Relaxed crystal structures

Ho5Al2Bi2 (Cmce), relaxed in r2SCAN+rVV10:
{"group": "Cmce", "cell": {"a": 15.465, "b": 7.965, "c": 7.963}, "sites": [["Ho", "4a", 0, 0, 0], ["Ho", "16g", 0.1295, 0.1706, 0.3304], ["Al", "8f", 0, 0.1219, 0.6212], ["Bi", "8d", 0.2067, 0, 0]]}

MgCoNi (Amm2), relaxed in r2SCAN+rVV10:
{"group": "Amm2", "cell": {"a": 7.664, "b": 4.763, "c": 8.481}, "sites": [["Mg", "4c", 0.1887, 0, 0], ["Mg", "4c", 0.3157, 0, 0.3334], ["Co", "4c", 0.2466, 0, 0.6709], ["Co", "4d", 0, 0.2417, 0.2462], ["Ni", "2a", 0, 0, 0.491], ["Ni", "2b", 0.5, 0, 0.8376], ["Ni", "4e", 0.5, 0.2465, 0.0827]]}

Fe5Ge2 (C2/m), relaxed in r2SCAN+rVV10:
{"group": "C2/m", "cell": {"a": 8.415, "b": 3.193, "c": 6.448, "beta": 94}, "sites": [["Fe", "2a", 0, 0, 0], ["Fe", "4i", 0.1409, 0, 0.428], ["Fe", "4i", 0.2954, 0, 0.86], ["Ge", "4i", 0.4177, 0, 0.2772]]}

Fe5Ge2 (R-3m), relaxed in r2SCAN+rVV10:
{"group": "R-3m", "cell": {"a": 4.055, "c": 17.889}, "sites": [["Fe", "3a", 0, 0, 0], ["Fe", "6c", 0, 0, 0.1453], ["Fe", "6c", 0, 0, 0.2815], ["Ge", "6c", 0, 0, 0.4191]]}

Hf2Fe3Si (P63/mmc), relaxed in r2SCAN+rVV10:
{"group": "P6_3/mmc", "cell": {"a": 4.921, "c": 8.023}, "sites": [["Hf", "4f", "1/3", "2/3", 0.0638], ["Fe", "6h", 0.8302, 0.6604, 0.25], ["Si", "2a", 0, 0, 0]]}

Fe3Ir8 (C2/m), relaxed in r2SCAN+rVV10:
{"group": "C2/m", "cell": {"a": 8.46, "b": 3.778, "c": 9.687, "beta": 105.18}, "sites": [["Fe", "2a", 0, 0, 0], ["Fe", "4i", 0.0889, 0, 0.6369], ["Ir", "4i", 0.1823, 0, 0.2736], ["Ir", "4i", 0.2735, 0, 0.909], ["Ir", "4i", 0.363, 0, 0.5448], ["Ir", "4i", 0.4544, 0, 0.1819]]}

MnFe2B4 (Immm), relaxed in PBEsol:
{"group": "Immm", "cell": {"a": 2.885, "b": 2.944, "c": 12.379}, "sites": [["Mn", "2a", 0, 0, 0], ["Fe", "4j", 0.5, 0, 0.3166], ["B", "4i", 0, 0, 0.4313], ["B", "4j", 0.5, 0, 0.1482]]}

MnFe2B4 (Immm), no spin, relaxed in r2SCAN+rVV10:
{"group": "Immm", "cell": {"a": 2.882, "b": 2.964, "c": 12.226}, "sites": [["Mn", "2a", 0, 0, 0], ["Fe", "4j", 0.5, 0, 0.3193], ["B", "4i", 0, 0, 0.4297], ["B", "4j", 0.5, 0, 0.1501]]}
